Relaxed structures: Pnma Ca2Ge(001) on F-43m AgI(111)B

2 cells of Ca2Ge(001) on 4 of AgI(111)B, with [110] along [10-1]; the film is strained by +4.7% and −4.5% in the plane and +0.5% along its normal. The learned potential PET-MAD placed the film on the substrate, for up to three pairs of terminations. DFT then relaxed up to 6 Å on each side of the interface, with the rest of the substrate held and the rest of the film rigid, and the same atoms of each slab alone.

The interface (24 Ag, 40 Ca, 20 Ge and 24 I atoms), relaxed in r2SCAN+rVV10:
108
Lattice="9.2098 0 0 -4.6049 7.9759 0 0 0 60.48" pbc="T T F"
I -0.643 5.517 7.892
Ag 0.673 6.465 9.917
I 4.343 3.418 11.648
I -0.057 3.746 11.75
I -2.132 7.249 11.667
I 2.329 7.586 11.717
Ag 1.876 1.879 12.143
Ag 6.828 2.365 12.367
Ag 4.642 6.099 12.413
Ag 0 2.659 14.424
Ag 4.605 2.659 14.424
Ag -2.302 6.647 14.424
Ag 2.302 6.647 14.424
I 0 0 15.364
I 4.605 0 15.364
I -2.302 3.988 15.364
I 2.302 3.988 15.364
Ag 0 0 18.184
Ag 4.605 0 18.184
Ag -2.302 3.988 18.184
Ag 2.302 3.988 18.184
I 2.302 1.329 19.124
I 6.907 1.329 19.124
I 0 5.317 19.124
I 4.605 5.317 19.124
Ag 2.302 1.329 21.944
Ag 6.907 1.329 21.944
Ag 0 5.317 21.944
Ag 4.605 5.317 21.944
I 0 2.659 22.884
I 4.605 2.659 22.884
I -2.302 6.647 22.884
I 2.302 6.647 22.884
Ag -0.119 2.558 25.707
Ag 4.561 2.744 25.746
Ag -2.103 6.618 25.696
Ag 2.43 6.868 25.7
I 2.176 4.113 26.38
I -4.411 7.943 26.566
I 4.699 0.07 26.756
I -2.287 3.996 26.765
Ag 1.128 4.766 28.949
Ag -1.626 3.958 29.547
Ag 0.438 7.556 29.549
I 2.164 1.669 29.585
I 4.304 5.405 29.587
I 7.537 1.06 29.853
Ca 4.798 2.644 30.916
Ag -0.23 5.548 31.144
Ca -2.806 7.031 31.426
Ca 0.468 2.577 32.018
Ca 2.691 6.43 32.024
Ge -2.17 4.132 32.289
Ge 0.027 7.934 32.291
Ca 6.665 1.567 33.687
Ge 0.08 0.054 34.004
Ca -0.297 5.585 33.985
Ge 2.327 4.073 34.091
Ca 3.071 1.042 34.533
Ca 5.326 4.946 34.535
Ca -0.285 2.876 36.003
Ca 2.055 6.929 36.002
Ge 5.854 2.027 36.63
Ge -1.053 6.015 36.63
Ca 3.144 3.602 36.964
Ca -3.763 7.59 36.964
Ca 4.059 0.404 38.294
Ca 6.361 4.392 38.294
Ge 1.348 1.978 38.631
Ge 3.65 5.966 38.631
Ca 7.486 1.081 39.209
Ca 0.578 5.069 39.209
Ca 4.034 3.073 40.572
Ca -2.873 7.061 40.572
Ge -2.106 3.972 41.151
Ge 0.197 7.96 41.151
Ca 0.608 2.401 41.487
Ca 2.91 6.389 41.487
Ca 6.597 1.61 42.82
Ca -0.31 5.598 42.82
Ge 0.098 0.035 43.153
Ge 2.401 4.023 43.153
Ca 3.169 0.932 43.736
Ca 5.472 4.92 43.736
Ca -0.282 2.928 45.096
Ca 2.02 6.916 45.096
Ge 5.854 2.027 45.677
Ge -1.053 6.015 45.677
Ca 3.144 3.602 46.012
Ca -3.763 7.59 46.012
Ca 4.059 0.404 47.342
Ca 6.361 4.392 47.342
Ge 1.348 1.978 47.679
Ge 3.65 5.966 47.679
Ca 7.507 1.076 48.263
Ca 0.6 5.064 48.263
Ca 4.032 3.081 49.614
Ca -2.876 7.069 49.614
Ge 4.759 0 50.307
Ge -2.148 3.988 50.307
Ca 0.522 2.448 50.487
Ca 2.825 6.436 50.487
Ge 0.152 0 52.008
Ca 6.741 1.51 51.995
Ge 2.455 3.988 52.008
Ca -0.166 5.498 51.995
Ca 2.759 1.155 52.628
Ca 5.061 5.143 52.628

The strained slab of Pnma Ca2Ge(001) alone (40 Ca and 20 Ge atoms), relaxed in r2SCAN+rVV10:
60
Lattice="9.2098 0 0 -4.6049 7.9759 0 0 0 34.56" pbc="T T F"
Ca 4.432 2.871 6.834
Ca -2.476 6.859 6.835
Ge 4.732 0.039 7.441
Ca 0.455 2.509 7.448
Ge -2.176 4.027 7.441
Ca 2.758 6.497 7.448
Ca 6.673 1.577 8.954
Ca -0.234 5.564 8.954
Ge 0.129 0.038 9.122
Ge 2.431 4.026 9.122
Ca 3.147 0.956 9.803
Ca 5.449 4.944 9.803
Ca -0.335 2.962 11.206
Ca 1.967 6.95 11.206
Ge 5.829 2.056 11.759
Ge -1.078 6.044 11.759
Ca 3.119 3.632 12.094
Ca -3.788 7.62 12.094
Ca 4.034 0.434 13.424
Ca 6.336 4.422 13.424
Ge 1.323 2.007 13.761
Ge 3.625 5.995 13.761
Ca 7.46 1.11 14.339
Ca 0.553 5.098 14.339
Ca 4.009 3.103 15.702
Ca -2.898 7.091 15.702
Ge 4.777 0.014 16.281
Ge -2.131 4.002 16.281
Ca 0.582 2.431 16.617
Ca 2.885 6.418 16.617
Ca 6.572 1.639 17.95
Ca -0.335 5.627 17.95
Ge 0.073 0.065 18.282
Ge 2.376 4.052 18.282
Ca 3.144 0.961 18.866
Ca 5.447 4.949 18.866
Ca -0.307 2.958 20.226
Ca 1.995 6.946 20.226
Ge 5.829 2.056 20.807
Ge -1.078 6.044 20.807
Ca 3.119 3.632 21.142
Ca -3.788 7.62 21.142
Ca 4.034 0.434 22.472
Ca 6.336 4.422 22.472
Ge 1.323 2.007 22.808
Ge 3.625 5.995 22.808
Ca 7.482 1.106 23.393
Ca 0.575 5.094 23.393
Ca 4.007 3.11 24.743
Ca -2.901 7.098 24.743
Ge 4.734 0.029 25.436
Ge -2.174 4.017 25.436
Ca 0.497 2.478 25.616
Ca 2.8 6.466 25.616
Ge 0.127 0.03 27.137
Ca 6.716 1.54 27.125
Ge 2.43 4.017 27.137
Ca -0.192 5.527 27.125
Ca 2.734 1.184 27.758
Ca 5.036 5.172 27.758

The interface (24 Ag, 40 Ca, 20 Ge and 24 I atoms), relaxed in r2SCAN+rVV10:
108
Lattice="9.2098 0 0 -4.6049 7.9759 0 0 0 56" pbc="T T F"
I 6.871 2.303 6.7
I 0.183 6.131 6.679
I 4.416 6.168 6.701
I 2.266 2.482 6.754
Ag 4.435 0.828 7.238
Ag 0.077 0.861 7.357
Ag -2.313 5.095 7.391
Ag 2.315 1.248 9.295
Ag 6.909 1.225 9.313
Ag -0.002 5.237 9.331
Ag 4.601 5.226 9.326
I 0 2.659 10.434
I 4.605 2.659 10.434
I -2.302 6.647 10.434
I 2.302 6.647 10.434
Ag 0 2.659 13.254
Ag 4.605 2.659 13.254
Ag -2.302 6.647 13.254
Ag 2.302 6.647 13.254
I 0 0 14.194
I 4.605 0 14.194
I -2.302 3.988 14.194
I 2.302 3.988 14.194
Ag 0 0 17.014
Ag 4.605 0 17.014
Ag -2.302 3.988 17.014
Ag 2.302 3.988 17.014
I 2.302 1.329 17.954
I 6.907 1.329 17.954
I 0 5.317 17.954
I 4.605 5.317 17.954
Ag 2.302 1.329 20.774
Ag 6.907 1.329 20.774
Ag 0 5.317 20.774
Ag 4.605 5.317 20.774
I -0.027 2.657 21.666
I 2.289 6.668 21.671
I 4.635 2.639 21.799
I -2.291 6.638 21.816
Ag -0.199 2.586 24.5
Ag 2.219 6.792 24.508
Ag -2.338 6.604 24.614
Ag 4.628 2.595 24.657
I 2.192 4.011 24.898
I 4.54 7.969 25.47
I 6.871 3.98 25.878
I -0.06 7.944 25.875
Ag 2.635 3.732 27.73
Ca 7.396 0.984 28.018
Ca 0.152 5.167 28.375
Ca 3.36 0.729 28.952
Ge 0.736 2.245 28.96
Ca 5.601 4.61 28.951
Ge 2.975 6.123 28.959
Ca -4.291 7.732 30.444
Ca 2.624 3.74 30.619
Ge 5.337 2.176 30.675
Ge -1.652 6.21 30.67
Ca -0.917 3.116 31.312
Ca 1.396 7.122 31.312
Ca 2.525 1.087 32.733
Ca 4.871 5.15 32.733
Ge 8.695 0.228 33.304
Ge 1.787 4.216 33.304
Ca 5.984 1.804 33.639
Ca -0.923 5.792 33.639
Ca -0.009 2.594 34.969
Ca 2.294 6.582 34.969
Ge 4.188 0.179 35.306
Ge 6.49 4.167 35.306
Ca 3.418 3.27 35.884
Ca -3.489 7.258 35.884
Ca 6.874 1.275 37.246
Ca -0.033 5.263 37.246
Ge 0.734 2.174 37.826
Ge 3.037 6.162 37.826
Ca 3.447 0.603 38.162
Ca 5.75 4.59 38.162
Ca 2.53 3.799 39.495
Ca -4.378 7.787 39.495
Ge 5.241 2.224 39.827
Ge -1.666 6.212 39.827
Ca -0.898 3.121 40.411
Ca 1.405 7.109 40.411
Ca 2.558 1.13 41.771
Ca 4.86 5.118 41.771
Ge 8.695 0.228 42.352
Ge 1.787 4.216 42.352
Ca 5.984 1.804 42.686
Ca -0.923 5.792 42.686
Ca -0.009 2.594 44.017
Ca 2.294 6.582 44.017
Ge 4.188 0.179 44.353
Ge 6.49 4.167 44.353
Ca 3.44 3.266 44.938
Ca -3.468 7.253 44.938
Ca 6.872 1.282 46.288
Ca -0.036 5.27 46.288
Ge 0.692 2.189 46.981
Ge 2.994 6.177 46.981
Ca 3.362 0.65 47.161
Ca 5.665 4.638 47.161
Ge 5.295 2.189 48.682
Ca 2.674 3.699 48.67
Ge -1.613 6.178 48.682
Ca -4.234 7.687 48.67
Ca -1.308 3.344 49.303
Ca 0.994 7.332 49.303
